Relaxed crystal structures

HfN2 (P63/mmc), relaxed in r2SCAN+D4:
{"group": "P6_3/mmc", "cell": {"a": 3.422, "c": 7.928}, "sites": [["Hf", "2c", "1/3", "2/3", 0.25], ["N", "4f", "1/3", "2/3", 0.6465]]}
